Relaxed structures from a DFT study of MgCp2 adsorbed on amorphous HfO2 with 6.7 OH per nm²

They can include metastable forms and reference structures, such as a clean host or a free molecule. Learned potentials proposed many of the starting structures, and made any amorphous part.

A slab (C10H24Hf28MgO63), relaxed in r2SCAN+rVV10 with the first 49 atoms held:
126
Lattice="11.0452 0 0 -0.3012 10.8186 0 0 0 34" pbc="T T F"
H 3.936 6.808 5
O 4.146 7.473 5.655
H 0.503 1.544 6.021
H 2.618 3.776 6.006
O 1.034 0.885 6.479
O 1.971 3.436 6.627
H 6.892 8.544 6.691
O 1.544 9.102 6.869
O 9.528 8.735 7.066
Hf 3.057 7.979 7.209
H 4.377 10.627 7.22
O 2.018 6.307 7.3
O 4.565 9.685 7.311
O 6.901 8.257 7.61
Hf -0.088 9.996 7.559
O 10.165 4.413 7.75
Hf 2.333 1.742 7.914
O 4.261 1.958 7.916
Hf 1.026 4.792 7.981
H 6.879 6.044 7.958
O 9.872 0.572 8.287
O 6.962 5.309 8.578
O 7.571 2.533 8.751
Hf 8.725 8.243 8.782
O 1.72 0.124 8.932
Hf 5.617 9.168 9.042
O 1.548 3.061 9.13
Hf 8.717 4.309 9.109
O 3.958 7.954 9.117
Hf 5.618 2.347 9.356
O 9.403 6.454 9.389
O 10.53 9.066 9.431
O 5.564 0.263 9.567
Hf 8.797 1.012 9.78
O 7.66 9.826 9.836
O 0.983 5.385 9.872
O 5.046 4.194 9.951
O 6.887 7.56 9.973
O 9.74 2.813 10.215
Hf 6.206 5.764 10.69
O 1.466 8.172 10.661
Hf 0.733 10.249 10.7
Hf -0.152 6.857 10.828
Hf 0.517 3.438 10.92
O 7.726 4.499 10.956
O 4.279 2.079 11.061
O 6.846 1.814 11.203
Hf 3.387 7.977 11.179
O 5.192 9.052 11.168
O 9.957 0.172 11.261
O 0.982 1.48 11.341
O 4.173 6.116 11.333
O 2.793 10.185 11.55
Hf 5.162 0.301 11.64
O 10.289 5.038 11.582
Hf 4.028 3.993 11.78
O 9.4 8.104 11.814
Hf 7.377 8.679 11.762
O 2.082 3.902 12.154
O 6.756 6.867 12.468
O 6.704 10.45 12.5
Hf 7.48 3.128 12.595
O 5.786 4.271 12.596
O 0.447 9.909 12.729
O 0.414 6.863 12.897
Hf 10.779 1.062 12.986
O -0.075 3.153 13.209
O 3.019 8.122 13.244
O 8.853 1.732 13.285
O 4.443 0.127 13.533
Hf 10.251 5.146 13.565
O 8.294 4.712 13.799
Hf 10.163 8.605 13.76
Hf 2.251 10.095 13.758
H 5.761 4.929 13.876
O 7.887 8.724 13.912
O 6.529 1.874 14.025
O 3.2 5.229 14.013
O 1.557 1.23 14.066
Hf 1.854 3.325 14.145
Hf 7.892 0.145 14.16
O 3.889 2.881 14.18
Hf 7.487 6.631 14.383
Hf 1.93 6.812 14.367
O 9.602 10.511 14.379
O 9.516 6.83 14.582
O 0.763 5.049 14.809
O 5.848 5.37 14.802
O 0.988 8.629 14.855
Hf 4.902 1.381 15.058
O 3.097 10.742 15.702
O 6.541 0.047 15.754
Hf 4.181 4.71 15.775
H 7.93 3.355 16.216
O 2.39 3.569 16.211
O 3 6.518 16.17
O 7.072 7.156 16.299
H 2.794 0.01 16.445
H 6.127 10.128 16.377
O 5.073 2.877 16.513
H 9.702 5.358 16.581
H 1.697 4.052 16.678
H 7.093 8.022 16.746
H 3.201 7.146 16.873
C 8.163 3.837 17.157
H 5.66 3.032 17.265
C 9.095 4.887 17.341
O 5.025 5.348 17.536
Mg 6.954 5.882 17.871
H 4.607 9.895 17.853
H 4.673 6.14 17.976
H 7.295 10.117 18.131
C 5.27 9.182 18.328
C 7.595 3.542 18.421
C 6.677 9.283 18.44
H 6.904 2.741 18.659
C 9.091 5.246 18.71
C 4.856 8.023 19.002
H 9.708 6.005 19.168
H 3.829 7.736 19.202
C 7.132 8.182 19.199
C 8.158 4.417 19.377
C 6.01 7.397 19.549
H 8.148 8.022 19.532
H 6.008 6.572 20.252
H 7.945 4.421 20.436

A slab (C10H24Hf28MgO63), relaxed in r2SCAN+rVV10 with the first 49 atoms held:
126
Lattice="11.0452 0 0 -0.3012 10.8186 0 0 0 34" pbc="T T F"
H 3.936 6.808 5
O 4.146 7.473 5.655
H 0.503 1.544 6.021
H 2.618 3.776 6.006
O 1.034 0.885 6.479
O 1.971 3.436 6.627
H 6.892 8.544 6.691
O 1.544 9.102 6.869
O 9.528 8.735 7.066
Hf 3.057 7.979 7.209
H 4.377 10.627 7.22
O 2.018 6.307 7.3
O 4.565 9.685 7.311
O 6.901 8.257 7.61
Hf -0.088 9.996 7.559
O 10.165 4.413 7.75
Hf 2.333 1.742 7.914
O 4.261 1.958 7.916
Hf 1.026 4.792 7.981
H 6.879 6.044 7.958
O 9.872 0.572 8.287
O 6.962 5.309 8.578
O 7.571 2.533 8.751
Hf 8.725 8.243 8.782
O 1.72 0.124 8.932
Hf 5.617 9.168 9.042
O 1.548 3.061 9.13
Hf 8.717 4.309 9.109
O 3.958 7.954 9.117
Hf 5.618 2.347 9.356
O 9.403 6.454 9.389
O 10.53 9.066 9.431
O 5.564 0.263 9.567
Hf 8.797 1.012 9.78
O 7.66 9.826 9.836
O 0.983 5.385 9.872
O 5.046 4.194 9.951
O 6.887 7.56 9.973
O 9.74 2.813 10.215
Hf 6.206 5.764 10.69
O 1.466 8.172 10.661
Hf 0.733 10.249 10.7
Hf -0.152 6.857 10.828
Hf 0.517 3.438 10.92
O 7.726 4.499 10.956
O 4.279 2.079 11.061
O 6.846 1.814 11.203
Hf 3.387 7.977 11.179
O 5.192 9.052 11.168
O 9.958 0.172 11.261
O 0.983 1.48 11.341
O 4.173 6.116 11.333
O 2.793 10.184 11.55
Hf 5.162 0.301 11.64
O 10.289 5.038 11.582
Hf 4.028 3.993 11.78
O 9.4 8.104 11.814
Hf 7.377 8.679 11.762
O 2.082 3.903 12.155
O 6.755 6.867 12.468
O 6.703 10.45 12.5
Hf 7.479 3.127 12.595
O 5.786 4.27 12.596
O 0.447 9.909 12.729
O 0.414 6.863 12.896
Hf 10.778 1.061 12.986
O -0.075 3.153 13.208
O 3.019 8.121 13.244
O 8.853 1.731 13.284
O 4.442 0.128 13.533
Hf 10.251 5.146 13.564
O 8.293 4.712 13.798
Hf 10.163 8.604 13.76
Hf 2.25 10.095 13.758
H 5.759 4.929 13.876
O 7.887 8.723 13.913
O 6.53 1.874 14.027
O 3.201 5.23 14.015
O 1.557 1.229 14.067
Hf 1.854 3.324 14.145
Hf 7.892 0.144 14.161
O 3.889 2.88 14.18
Hf 7.487 6.63 14.383
Hf 1.929 6.811 14.367
O 9.602 10.51 14.379
O 9.516 6.829 14.582
O 0.763 5.048 14.809
O 5.848 5.37 14.802
O 0.988 8.629 14.855
Hf 4.901 1.38 15.058
O 3.098 10.739 15.702
O 6.538 0.044 15.754
Hf 4.18 4.71 15.777
H 7.924 3.348 16.196
O 2.389 3.569 16.211
O 2.997 6.517 16.173
O 7.079 7.149 16.301
H 2.795 0.007 16.446
H 6.125 10.124 16.375
O 5.069 2.876 16.514
H 9.703 5.344 16.57
H 1.695 4.052 16.677
H 7.108 8.012 16.754
H 3.189 7.142 16.88
C 8.162 3.822 17.139
H 5.658 3.029 17.264
C 9.098 4.868 17.328
O 5.029 5.349 17.535
Mg 6.964 5.866 17.868
H 4.612 9.874 17.886
H 4.685 6.145 17.974
H 7.302 10.121 18.12
C 5.29 9.167 18.35
C 7.599 3.518 18.404
C 6.698 9.281 18.439
H 6.909 2.716 18.639
C 9.101 5.216 18.7
C 4.898 8.003 19.029
H 9.721 5.97 19.161
H 3.878 7.705 19.246
C 7.176 8.184 19.189
C 8.169 4.384 19.364
H 8.199 8.031 19.5
C 6.068 7.386 19.554
H 6.084 6.562 20.259
H 7.961 4.379 20.424

A slab (C10H24Hf28MgO63), relaxed in r2SCAN+rVV10 with the first 49 atoms held:
126
Lattice="11.0452 0 0 -0.3012 10.8186 0 0 0 34" pbc="T T F"
H 3.936 6.808 5
O 4.146 7.473 5.655
H 0.503 1.544 6.021
H 2.618 3.776 6.006
O 1.034 0.885 6.479
O 1.971 3.436 6.627
H 6.892 8.544 6.691
O 1.544 9.102 6.869
O 9.528 8.735 7.066
Hf 3.057 7.979 7.209
H 4.377 10.627 7.22
O 2.018 6.307 7.3
O 4.565 9.685 7.311
O 6.901 8.257 7.61
Hf -0.088 9.996 7.559
O 10.165 4.413 7.75
Hf 2.333 1.742 7.914
O 4.261 1.958 7.916
Hf 1.026 4.792 7.981
H 6.879 6.044 7.958
O 9.872 0.572 8.287
O 6.962 5.309 8.578
O 7.571 2.533 8.751
Hf 8.725 8.243 8.782
O 1.72 0.124 8.932
Hf 5.617 9.168 9.042
O 1.548 3.061 9.13
Hf 8.717 4.309 9.109
O 3.958 7.954 9.117
Hf 5.618 2.347 9.356
O 9.403 6.454 9.389
O 10.53 9.066 9.431
O 5.564 0.263 9.567
Hf 8.797 1.012 9.78
O 7.66 9.826 9.836
O 0.983 5.385 9.872
O 5.046 4.194 9.951
O 6.887 7.56 9.973
O 9.74 2.813 10.215
Hf 6.206 5.764 10.69
O 1.466 8.172 10.661
Hf 0.733 10.249 10.7
Hf -0.152 6.857 10.828
Hf 0.517 3.438 10.92
O 7.726 4.499 10.956
O 4.279 2.079 11.061
O 6.846 1.814 11.203
Hf 3.387 7.977 11.179
O 5.192 9.052 11.168
O 9.956 0.169 11.263
O 0.983 1.481 11.341
O 4.18 6.119 11.337
O 2.791 10.184 11.546
Hf 5.158 0.3 11.636
O 10.293 5.042 11.591
Hf 4.032 3.988 11.794
O 9.408 8.104 11.805
Hf 7.388 8.689 11.753
O 2.081 3.915 12.146
O 6.774 6.871 12.469
O 6.706 10.456 12.487
Hf 7.483 3.135 12.594
O 5.794 4.29 12.602
O 0.448 9.911 12.729
O 0.408 6.869 12.913
Hf 10.783 1.064 12.987
O -0.072 3.157 13.209
O 3.014 8.119 13.245
O 8.858 1.738 13.274
O 4.447 0.112 13.528
Hf 10.252 5.154 13.576
O 8.296 4.714 13.79
Hf 10.166 8.608 13.755
Hf 2.252 10.091 13.759
H 5.755 4.967 13.867
O 7.915 8.744 13.885
O 6.537 1.874 14.026
O 3.203 5.232 14.011
Hf 7.894 0.154 14.142
O 1.56 1.232 14.064
O 3.89 2.877 14.112
Hf 1.854 3.328 14.132
Hf 7.473 6.63 14.368
Hf 1.935 6.812 14.386
O 9.607 10.521 14.385
O 9.5 6.841 14.602
O 0.765 5.044 14.819
O 5.84 5.411 14.798
O 0.99 8.634 14.86
Hf 4.893 1.397 15.035
O 6.525 0.02 15.732
O 3.099 10.756 15.698
Hf 4.193 4.705 15.775
O 6.862 7.513 16.145
O 2.422 3.53 16.192
O 3.018 6.496 16.174
H 7.31 8.355 16.275
H 5.998 10.054 16.25
H 2.799 0.039 16.442
H 8.156 3.016 16.401
O 5.098 2.884 16.484
H 9.125 5.503 16.579
H 1.737 3.991 16.69
H 3.158 6.972 16.999
H 5.887 3.03 17.055
C 8.021 3.692 17.238
C 8.49 5.007 17.301
H 4.393 9.567 17.449
O 4.996 5.41 17.526
H 5.475 4.733 18.046
Mg 6.223 6.922 17.966
C 4.936 9.079 18.248
H 6.949 10.066 18.238
C 7.319 3.413 18.441
C 8.086 5.564 18.546
C 6.275 9.325 18.649
H 6.911 2.455 18.744
H 8.487 6.472 18.985
H 3.388 7.715 19.099
C 4.4 8.098 19.112
C 7.367 4.565 19.25
C 6.558 8.492 19.756
C 5.4 7.731 20.042
H 6.986 4.647 20.259
H 7.484 8.471 20.312
H 5.289 7.021 20.848

A slab (C10H24Hf28MgO63), relaxed in r2SCAN+rVV10 with the first 49 atoms held:
126
Lattice="11.0452 0 0 -0.3012 10.8186 0 0 0 34" pbc="T T F"
H 3.936 6.808 5
O 4.146 7.473 5.655
H 0.503 1.544 6.021
H 2.618 3.776 6.006
O 1.034 0.885 6.479
O 1.971 3.436 6.627
H 6.892 8.544 6.691
O 1.544 9.102 6.869
O 9.528 8.735 7.066
Hf 3.057 7.979 7.209
H 4.377 10.627 7.22
O 2.018 6.307 7.3
O 4.565 9.685 7.311
O 6.901 8.257 7.61
Hf -0.088 9.996 7.559
O 10.165 4.413 7.75
Hf 2.333 1.742 7.914
O 4.261 1.958 7.916
Hf 1.026 4.792 7.981
H 6.879 6.044 7.958
O 9.872 0.572 8.287
O 6.962 5.309 8.578
O 7.571 2.533 8.751
Hf 8.725 8.243 8.782
O 1.72 0.124 8.932
Hf 5.617 9.168 9.042
O 1.548 3.061 9.13
Hf 8.717 4.309 9.109
O 3.958 7.954 9.117
Hf 5.618 2.347 9.356
O 9.403 6.454 9.389
O 10.53 9.066 9.431
O 5.564 0.263 9.567
Hf 8.797 1.012 9.78
O 7.66 9.826 9.836
O 0.983 5.385 9.872
O 5.046 4.194 9.951
O 6.887 7.56 9.973
O 9.74 2.813 10.215
Hf 6.206 5.764 10.69
O 1.466 8.172 10.661
Hf 0.733 10.249 10.7
Hf -0.152 6.857 10.828
Hf 0.517 3.438 10.92
O 7.726 4.499 10.956
O 4.279 2.079 11.061
O 6.846 1.814 11.203
Hf 3.387 7.977 11.179
O 5.192 9.052 11.168
O 9.956 0.167 11.264
O 0.982 1.48 11.339
O 4.175 6.114 11.331
O 2.795 10.179 11.546
Hf 5.154 0.299 11.634
O 10.294 5.039 11.592
Hf 7.384 8.696 11.747
Hf 4.029 3.997 11.775
O 9.408 8.094 11.792
O 2.084 3.897 12.155
O 6.741 6.886 12.47
O 6.691 10.46 12.491
Hf 7.483 3.129 12.602
O 5.782 4.253 12.601
O 0.45 9.91 12.729
O 0.391 6.872 12.918
Hf 10.786 1.065 12.988
O -0.072 3.158 13.223
O 3.015 8.115 13.244
O 8.858 1.728 13.272
O 4.436 0.143 13.528
Hf 10.226 5.155 13.577
O 8.288 4.693 13.808
Hf 10.159 8.598 13.752
O 7.944 8.767 13.84
Hf 2.252 10.085 13.763
H 5.801 4.877 13.906
O 3.202 5.22 14.02
Hf 7.908 0.131 14.146
O 1.565 1.232 14.069
O 6.56 1.873 14.089
Hf 1.863 3.338 14.148
O 3.891 2.858 14.221
Hf 7.426 6.697 14.387
Hf 1.926 6.809 14.379
O 9.629 10.524 14.399
O 9.468 6.839 14.623
O 0.743 5.048 14.826
O 5.884 5.319 14.826
O 0.99 8.628 14.858
Hf 4.908 1.353 15.07
O 3.111 10.704 15.706
O 6.242 10.732 15.722
Hf 4.202 4.71 15.804
H 8.207 2.772 15.856
O 6.663 7.639 15.972
H 6.133 9.81 16.022
H 0.813 0.806 16.214
O 2.38 3.59 16.226
O 2.947 6.475 16.178
H 2.518 10.748 16.466
O 5.053 2.853 16.57
H 1.703 4.16 16.612
H 6.093 7.128 16.57
H 9.749 4.743 16.822
C 8.357 2.998 16.903
H 3.145 6.954 16.987
H 5.81 2.927 17.169
C 0.586 0.7 17.267
H 9.752 9.944 17.262
C 9.164 4.048 17.409
O 4.952 5.584 17.464
C 10.366 10.636 17.821
H 7.108 1.472 17.961
C 7.73 2.356 18.01
H 5.654 5.194 17.99
Mg 10.004 2 18.229
H 1.967 2.161 18.235
C 1.185 1.423 18.339
C 9.036 4.059 18.822
C 8.15 3.02 19.194
C 10.361 10.815 19.226
C 0.582 0.987 19.547
H 9.515 4.757 19.494
H 9.738 10.284 19.931
H 7.853 2.766 20.201
H 0.827 1.335 20.54

The free adsorbate (C10H10Mg), relaxed in r2SCAN+rVV10:
21
C10H10Mg
Mg 0.003 -0.002 0.012
C 0.132 -2.319 -0.055
C 1.227 -1.846 0.712
C 2.057 -1.073 -0.139
C 1.474 -1.068 -1.432
C 0.285 -1.838 -1.379
H -0.671 -2.946 0.304
H 1.405 -2.052 1.758
H 2.978 -0.586 0.145
H 1.874 -0.575 -2.305
H -0.381 -2.033 -2.207
C -0.266 1.876 1.353
C -0.149 2.314 0.01
C -1.256 1.806 -0.715
C -2.058 1.053 0.179
C -1.447 1.096 1.458
H 0.415 2.107 2.159
H 0.638 2.937 -0.388
H -1.459 1.972 -1.763
H -2.979 0.546 -0.066
H -1.821 0.63 2.357
